Relaxed crystal structures

Ag2FeSnSe4 (Pmn21), relaxed in r2SCAN:
{"group": "Pmn2_1", "cell": {"a": 8.216, "b": 7.376, "c": 6.953}, "sites": [["Ag", "4b", 0.2484, 0.1756, 0], ["Fe", "2a", 0, 0.3367, 0.4799], ["Sn", "2a", 0, 0.6585, 0.9858], ["Se", "2a", 0, 0.3419, 0.8317], ["Se", "2a", 0, 0.6424, 0.3569], ["Se", "4b", 0.2415, 0.1673, 0.3778]]}

Ag2FeSnSe4 (I-4), relaxed in r2SCAN:
{"group": "I-4", "cell": {"a": 6.031, "c": 11.594}, "sites": [["Ag", "2a", 0, 0, 0], ["Ag", "2c", 0, 0.5, 0.25], ["Fe", "2d", 0, 0.5, 0.75], ["Sn", "2b", 0, 0, 0.5], ["Se", "8g", 0.2711, 0.2398, 0.1306]]}
